Relaxed structures: F-43m BP(110) on P4/nmm LaOF(100)

3 cells of BP(110) on 2 of LaOF(100), with [1-1-2] along [001]; the film is strained by +4.6% and +3.5% in the plane and −1.0% along its normal. The learned potential PET-MAD placed the film on the substrate, for up to three pairs of terminations. DFT then relaxed up to 6 Å on each side of the interface, with the rest of the substrate held and the rest of the film rigid, and the same atoms of each slab alone.

The interface (42 B, 18 F, 18 La, 18 O and 42 P atoms), relaxed in r2SCAN+rVV10:
138
Lattice="0 5.7971 0 -8.1174 0 0 0 0 53.76" pbc="T T F"
O -8.114 0.122 6.929
O -4.055 0.122 6.929
La -6.089 1.296 7.018
La -2.03 1.296 7.018
F -8.111 2.889 7.001
F -4.052 2.889 7.001
O -6.089 0.053 8.927
O -2.031 0.053 8.927
F -6.088 2.913 8.949
F -2.029 2.913 8.949
La -4.059 4.572 8.858
La -0.001 4.572 8.858
La -6.09 1.248 11.015
La -2.031 1.248 11.015
F -4.058 2.899 10.981
F 0 2.899 10.981
O -4.059 5.788 10.975
O 0 5.788 10.975
O -6.088 0 13.017
O -2.029 0 13.017
F -6.088 2.899 13.017
F -2.029 2.899 13.017
La -4.059 4.543 13.017
La 0 4.543 13.017
O -4.059 0 15.046
O 0 0 15.046
La -6.088 1.254 15.046
La -2.029 1.254 15.046
F -4.059 2.899 15.046
F 0 2.899 15.046
O -6.088 0 17.076
O -2.029 0 17.076
F -6.088 2.899 17.076
F -2.029 2.899 17.076
La -4.059 4.543 17.076
La 0 4.543 17.076
O -8.106 0.003 19.112
O -4.062 0.001 19.114
La -6.085 1.263 19.089
La -2.026 1.257 19.077
F -4.052 2.901 19.103
F 0 2.905 19.112
O -2.019 0.02 21.127
F -6.075 2.901 21.113
F -2.03 2.914 21.105
O -6.082 0.03 21.173
La -8.108 4.564 21.223
La -4.052 4.552 21.218
La -2.025 1.316 22.998
F -8.078 2.866 23.015
La -6.077 1.269 23.064
F -4.089 2.873 23.058
O -4.02 0.115 23.155
O -0.01 0.146 23.176
P -0.1 3.541 26.097
P -5.511 5.479 26.089
P -2.776 1.592 26.158
B -6.331 3.752 26.515
B -3.612 5.659 26.508
B -0.882 1.813 26.555
P -0.044 0.595 27.721
B -6.173 0.655 27.739
P -5.474 2.544 27.709
B -3.481 2.6 27.74
P -2.769 4.468 27.72
B -0.774 4.527 27.722
P -2.793 1.615 29.318
B -0.771 1.636 29.313
B -6.189 3.57 29.311
P -0.091 3.552 29.305
P -5.494 5.482 29.323
B -3.477 5.496 29.323
B -6.178 0.659 30.912
P -0.086 0.652 30.901
P -5.502 2.584 30.899
B -3.476 2.586 30.911
P -2.784 4.507 30.907
B -0.757 4.522 30.907
P -2.784 1.614 32.499
B -0.763 1.627 32.498
P -0.079 3.547 32.499
B -6.174 3.56 32.498
P -5.49 5.479 32.499
B -3.469 5.492 32.498
P -0.079 0.648 34.083
B -6.174 0.661 34.083
P -5.49 2.581 34.083
B -3.469 2.593 34.083
P -2.784 4.513 34.083
B -0.763 4.526 34.083
P -2.784 1.614 35.667
B -0.763 1.627 35.667
P -0.079 3.547 35.667
B -6.174 3.56 35.667
P -5.49 5.479 35.667
B -3.469 5.492 35.667
P -0.079 0.648 37.252
B -6.174 0.661 37.251
P -5.49 2.581 37.252
B -3.469 2.593 37.251
P -2.784 4.513 37.252
B -0.763 4.526 37.251
P -2.784 1.614 38.836
B -0.763 1.627 38.836
P -0.079 3.547 38.836
B -6.174 3.56 38.836
P -5.49 5.479 38.836
B -3.469 5.492 38.836
P -0.079 0.648 40.42
B -6.174 0.661 40.42
P -5.49 2.581 40.42
B -3.469 2.593 40.42
P -2.784 4.513 40.42
B -0.763 4.526 40.42
P -2.784 1.614 42.004
B -0.763 1.627 42.004
P -0.079 3.547 42.004
B -6.174 3.56 42.004
P -5.49 5.479 42.004
B -3.469 5.492 42.004
B -6.178 0.666 43.589
P -0.082 0.652 43.587
P -5.494 2.584 43.587
B -3.473 2.599 43.589
P -2.788 4.516 43.587
B -0.767 4.531 43.589
P -2.75 1.564 45.181
B -0.756 1.621 45.185
P -0.044 3.496 45.181
B -6.168 3.554 45.185
P -5.456 5.429 45.181
B -3.462 5.486 45.185
B -6.302 0.828 46.379
B -3.596 2.761 46.379
B -0.89 4.693 46.379
P -0.077 0.627 46.812
P -5.488 2.559 46.812
P -2.783 4.491 46.812

The strained slab of F-43m BP(110) alone (42 B and 42 P atoms), relaxed in r2SCAN+rVV10:
84
Lattice="0 5.7971 0 -8.1174 0 0 0 0 34.56" pbc="T T F"
P -2.757 1.595 6.933
P -0.052 3.526 6.933
P -5.463 5.46 6.933
B -0.869 1.802 7.366
B -6.282 3.737 7.366
B -3.576 5.67 7.364
P -0.022 0.594 8.548
P -5.434 2.528 8.546
P -2.729 4.461 8.547
B -6.147 0.654 8.555
B -3.442 2.588 8.554
B -0.737 4.518 8.554
P -2.763 1.614 10.14
B -0.743 1.63 10.143
P -0.056 3.545 10.139
B -6.155 3.563 10.143
P -5.469 5.477 10.142
B -3.45 5.496 10.144
P -0.055 0.645 11.728
B -6.148 0.656 11.732
P -5.466 2.578 11.728
B -3.442 2.588 11.732
P -2.761 4.51 11.729
B -0.736 4.519 11.731
P -2.763 1.612 13.32
B -0.742 1.625 13.32
P -0.058 3.545 13.32
B -6.153 3.557 13.32
P -5.469 5.477 13.32
B -3.448 5.49 13.32
P -0.058 0.646 14.904
B -6.153 0.659 14.904
P -5.469 2.578 14.904
B -3.448 2.591 14.904
P -2.763 4.511 14.904
B -0.742 4.524 14.904
P -2.763 1.612 16.489
B -0.742 1.625 16.488
P -0.058 3.545 16.489
B -6.153 3.557 16.488
P -5.469 5.477 16.489
B -3.448 5.49 16.488
P -0.058 0.646 18.073
B -6.153 0.659 18.073
P -5.469 2.578 18.073
B -3.448 2.591 18.073
P -2.763 4.511 18.073
B -0.742 4.524 18.073
P -2.763 1.612 19.657
B -0.742 1.625 19.657
P -0.058 3.545 19.657
B -6.153 3.557 19.657
P -5.469 5.477 19.657
B -3.448 5.49 19.657
P -0.058 0.646 21.241
B -6.153 0.659 21.241
P -5.469 2.578 21.241
B -3.448 2.591 21.241
P -2.763 4.511 21.241
B -0.742 4.524 21.241
P -2.763 1.612 22.826
B -0.742 1.625 22.826
P -0.058 3.545 22.826
B -6.153 3.557 22.826
P -5.469 5.477 22.826
B -3.448 5.49 22.826
P -0.061 0.649 24.408
B -6.158 0.664 24.41
P -5.473 2.582 24.408
B -3.452 2.597 24.41
P -2.767 4.514 24.408
B -0.746 4.529 24.41
P -2.729 1.562 26.002
B -0.735 1.619 26.007
P -0.024 3.494 26.002
B -6.147 3.552 26.007
P -5.435 5.426 26.002
B -3.441 5.484 26.007
B -6.281 0.826 27.2
B -3.575 2.758 27.2
B -0.869 4.691 27.2
P -0.056 0.624 27.633
P -5.468 2.557 27.633
P -2.762 4.489 27.633
